Relaxed structures: Fm-3m SrS(100) on P-3m1 BaMg2Bi2(0001)

8 cells of SrS(100) on 7 of BaMg2Bi2(0001), with [01-1] along [1-100]; the film is strained by −0.2% and −1.2% in the plane and +0.5% along its normal. The learned potential PET-MAD placed the film on the substrate, for up to three pairs of terminations. DFT then relaxed up to 6 Å on each side of the interface, with the rest of the substrate held and the rest of the film rigid, and the same atoms of each slab alone.

The interface (21 Ba, 42 Bi, 42 Mg, 48 S and 48 Sr atoms), relaxed in r2SCAN+rVV10:
201
Lattice="0 8.4186 0 -17.0117 -4.2093 0 0 0 53.76" pbc="T T F"
Mg -14.585 -2.804 6.828
Mg -12.155 1.406 6.828
Mg -7.294 1.406 6.828
Mg -2.434 1.406 6.828
Mg -9.724 5.615 6.828
Mg -4.864 5.615 6.828
Mg -0.003 5.615 6.828
Bi -12.152 -1.402 7.38
Bi -7.291 -1.402 7.38
Bi -14.582 2.807 7.38
Bi -9.722 2.807 7.38
Bi -4.861 2.807 7.38
Bi -0.001 2.807 7.38
Bi -2.431 7.017 7.38
Ba -17.009 -4.205 9.681
Ba -14.579 0.004 9.681
Ba -9.718 0.004 9.681
Ba -4.858 0.004 9.681
Ba -12.149 4.213 9.681
Ba -7.288 4.213 9.681
Ba -2.428 4.213 9.681
Bi -14.582 -2.806 11.884
Bi -12.151 1.403 11.884
Bi -7.291 1.403 11.884
Bi -2.43 1.403 11.884
Bi -9.721 5.612 11.884
Bi -4.861 5.612 11.884
Bi 0 5.612 11.884
Mg -12.151 -1.403 12.816
Mg -7.291 -1.403 12.816
Mg -14.582 2.806 12.816
Mg -9.721 2.806 12.816
Mg -4.861 2.806 12.816
Mg 0 2.806 12.816
Mg -2.43 7.016 12.816
Mg -14.582 -2.806 14.83
Mg -12.151 1.403 14.83
Mg -7.291 1.403 14.83
Mg -2.43 1.403 14.83
Mg -9.721 5.612 14.83
Mg -4.861 5.612 14.83
Mg 0 5.612 14.83
Bi -12.151 -1.403 15.762
Bi -7.291 -1.403 15.762
Bi -14.582 2.806 15.762
Bi -9.721 2.806 15.762
Bi -4.861 2.806 15.762
Bi 0 2.806 15.762
Bi -2.43 7.016 15.762
Ba -14.582 0 17.947
Ba -9.721 0 17.947
Ba -4.861 0 17.947
Ba 0 0 17.947
Ba -12.151 4.209 17.947
Ba -7.291 4.209 17.947
Ba -2.43 4.209 17.947
Bi -14.582 -2.806 20.132
Bi -12.151 1.403 20.132
Bi -7.291 1.403 20.132
Bi -2.43 1.403 20.132
Bi -9.721 5.612 20.132
Bi -4.861 5.612 20.132
Bi 0 5.612 20.132
Mg -12.151 -1.403 21.064
Mg -7.291 -1.403 21.064
Mg -14.582 2.806 21.064
Mg -9.721 2.806 21.064
Mg -4.861 2.806 21.064
Mg 0 2.806 21.064
Mg -2.43 7.016 21.064
Mg -14.582 -2.806 23.078
Mg -12.151 1.403 23.078
Mg -7.291 1.403 23.078
Mg -2.43 1.403 23.078
Mg -9.721 5.612 23.078
Mg -4.861 5.612 23.078
Mg 0 5.612 23.078
Bi -12.151 -1.403 24.01
Bi -7.291 -1.403 24.01
Bi -14.582 2.806 24.01
Bi -9.721 2.806 24.01
Bi -4.861 2.806 24.01
Bi 0 2.806 24.01
Bi -2.43 7.016 24.01
Ba -14.607 -0.002 26.137
Ba -9.779 -0.017 26.143
Ba -12.096 4.193 26.146
Ba -7.265 4.209 26.132
Ba -2.43 4.173 26.227
Ba -0.008 0.05 26.279
Ba -4.848 0.057 26.286
Bi -14.265 -2.805 28.426
Bi -12.377 1.397 28.408
Bi -7.613 1.4 28.421
Bi -9.49 5.606 28.408
Bi -4.785 5.629 28.431
Bi -0.069 5.624 28.429
Bi -2.422 1.505 28.67
Mg -16.475 -1.251 29.295
Mg -11.703 -1.278 29.287
Mg -7.062 -1.312 29.314
Mg -14.804 2.896 29.312
Mg -10.167 2.932 29.287
Mg -5.457 2.99 29.325
Mg -2.421 7.106 29.346
S -11.039 -1.173 31.819
S -15.35 -1.15 31.822
Sr -13.064 0.944 31.817
Sr -8.718 0.931 31.791
S -10.824 3.037 31.818
S -6.512 3.064 31.82
Sr -13.149 5.141 31.791
Sr -8.804 5.157 31.817
S -6.695 -1.176 31.861
Sr -4.43 0.938 31.853
Sr -0.413 0.937 31.863
S -15.167 3.031 31.862
Sr -4.498 5.167 31.921
Sr -0.345 5.163 31.918
S -2.422 7.218 31.926
S -2.423 3.107 32.109
Sr -15.209 -1.159 34.847
Sr -10.942 -1.159 34.843
S -13.054 0.946 34.846
S -8.798 0.948 34.829
Sr -10.918 3.05 34.843
Sr -6.65 3.051 34.848
S -13.061 5.157 34.83
S -8.806 5.156 34.845
Sr -6.682 -1.158 34.877
S -4.554 0.924 34.875
S -0.294 0.923 34.879
Sr -15.177 3.05 34.878
Sr -2.423 3.055 34.937
S -4.567 5.179 34.923
S -0.281 5.179 34.923
Sr -2.424 7.252 34.919
S -15.182 -1.157 37.887
S -10.93 -1.157 37.887
S -6.677 -1.157 37.887
Sr -13.056 0.947 37.887
Sr -8.803 0.947 37.887
Sr -4.55 0.947 37.887
Sr -0.297 0.947 37.887
S -15.182 3.052 37.887
S -10.93 3.052 37.887
S -6.677 3.052 37.887
S -2.424 3.052 37.887
Sr -13.056 5.157 37.887
Sr -8.803 5.157 37.887
Sr -4.55 5.157 37.887
Sr -0.297 5.157 37.887
S -2.424 7.261 37.887
Sr -15.182 -1.157 40.914
Sr -10.93 -1.157 40.914
Sr -6.677 -1.157 40.914
S -13.056 0.947 40.914
S -8.803 0.947 40.914
S -4.55 0.947 40.914
S -0.297 0.947 40.914
Sr -15.182 3.052 40.914
Sr -10.93 3.052 40.914
Sr -6.677 3.052 40.914
Sr -2.424 3.052 40.914
S -13.056 5.157 40.914
S -8.803 5.157 40.914
S -4.55 5.157 40.914
S -0.297 5.157 40.914
Sr -2.424 7.261 40.914
S -15.179 -1.152 43.925
S -10.926 -1.152 43.925
S -6.673 -1.152 43.925
Sr -13.052 0.951 43.941
Sr -8.799 0.951 43.941
Sr -4.546 0.951 43.941
Sr -0.293 0.951 43.941
S -15.179 3.057 43.925
S -10.926 3.057 43.925
S -6.673 3.057 43.925
S -2.42 3.057 43.925
Sr -13.052 5.16 43.941
Sr -8.799 5.16 43.941
Sr -4.546 5.16 43.941
Sr -0.293 5.16 43.941
S -2.42 7.266 43.925
Sr -15.178 -1.154 46.89
Sr -10.926 -1.154 46.89
Sr -6.673 -1.154 46.89
S -13.052 0.951 46.933
S -8.799 0.952 46.933
S -4.546 0.952 46.933
S -0.294 0.951 46.933
Sr -15.178 3.055 46.89
Sr -10.926 3.055 46.89
Sr -6.673 3.055 46.89
Sr -2.42 3.055 46.89
S -13.052 5.161 46.933
S -8.799 5.161 46.933
S -4.546 5.161 46.933
S -0.294 5.161 46.933
Sr -2.42 7.264 46.89

The strained slab of Fm-3m SrS(100) alone (48 S and 48 Sr atoms), relaxed in r2SCAN+rVV10:
96
Lattice="0 8.4186 0 -17.0117 -4.2093 0 0 0 28.8" pbc="T T F"
S -15.177 -1.157 6.864
S -10.925 -1.156 6.866
S -6.671 -1.155 6.863
Sr -13.05 0.947 6.91
Sr -8.797 0.948 6.911
Sr -4.542 0.947 6.91
Sr -0.288 0.944 6.912
S -15.179 3.054 6.865
S -10.924 3.054 6.865
S -6.672 3.051 6.867
S -2.417 3.052 6.866
Sr -13.05 5.158 6.91
Sr -8.797 5.158 6.912
Sr -4.544 5.156 6.912
Sr -0.292 5.156 6.91
S -2.418 7.262 6.868
Sr -15.179 -1.156 9.861
Sr -10.927 -1.158 9.861
Sr -6.672 -1.157 9.861
S -13.053 0.948 9.877
S -8.801 0.949 9.878
S -4.548 0.948 9.879
S -0.294 0.949 9.879
Sr -15.178 3.053 9.862
Sr -10.926 3.053 9.86
Sr -6.674 3.052 9.862
Sr -2.42 3.052 9.862
S -13.054 5.157 9.878
S -8.801 5.158 9.878
S -4.548 5.158 9.879
S -0.294 5.158 9.878
Sr -2.421 7.261 9.861
S -15.18 -1.159 12.891
S -10.927 -1.159 12.891
S -6.674 -1.159 12.891
Sr -13.054 0.946 12.891
Sr -8.801 0.946 12.891
Sr -4.548 0.946 12.891
Sr -0.295 0.946 12.891
S -15.18 3.051 12.891
S -10.927 3.051 12.891
S -6.674 3.051 12.891
S -2.421 3.051 12.891
Sr -13.054 5.155 12.891
Sr -8.801 5.155 12.891
Sr -4.548 5.155 12.891
Sr -0.295 5.155 12.891
S -2.421 7.26 12.891
Sr -15.18 -1.159 15.918
Sr -10.927 -1.159 15.918
Sr -6.674 -1.159 15.918
S -13.054 0.946 15.918
S -8.801 0.946 15.918
S -4.548 0.946 15.918
S -0.295 0.946 15.918
Sr -15.18 3.051 15.918
Sr -10.927 3.051 15.918
Sr -6.674 3.051 15.918
Sr -2.421 3.051 15.918
S -13.054 5.155 15.918
S -8.801 5.155 15.918
S -4.548 5.155 15.918
S -0.295 5.155 15.918
Sr -2.421 7.26 15.918
S -15.177 -1.154 18.929
S -10.924 -1.154 18.929
S -6.671 -1.154 18.929
Sr -13.05 0.95 18.945
Sr -8.796 0.95 18.945
Sr -4.544 0.95 18.945
Sr -0.291 0.95 18.945
S -15.177 3.056 18.929
S -10.924 3.056 18.929
S -6.671 3.055 18.929
S -2.418 3.055 18.929
Sr -13.05 5.159 18.945
Sr -8.796 5.159 18.945
Sr -4.544 5.159 18.945
Sr -0.291 5.159 18.945
S -2.418 7.265 18.929
Sr -15.176 -1.156 21.893
Sr -10.923 -1.156 21.893
Sr -6.67 -1.156 21.893
S -13.05 0.95 21.937
S -8.797 0.95 21.937
S -4.544 0.95 21.937
S -0.291 0.95 21.937
Sr -15.176 3.054 21.893
Sr -10.923 3.054 21.893
Sr -6.67 3.054 21.893
Sr -2.417 3.054 21.893
S -13.05 5.159 21.937
S -8.797 5.159 21.937
S -4.544 5.159 21.937
S -0.291 5.159 21.937
Sr -2.417 7.263 21.893
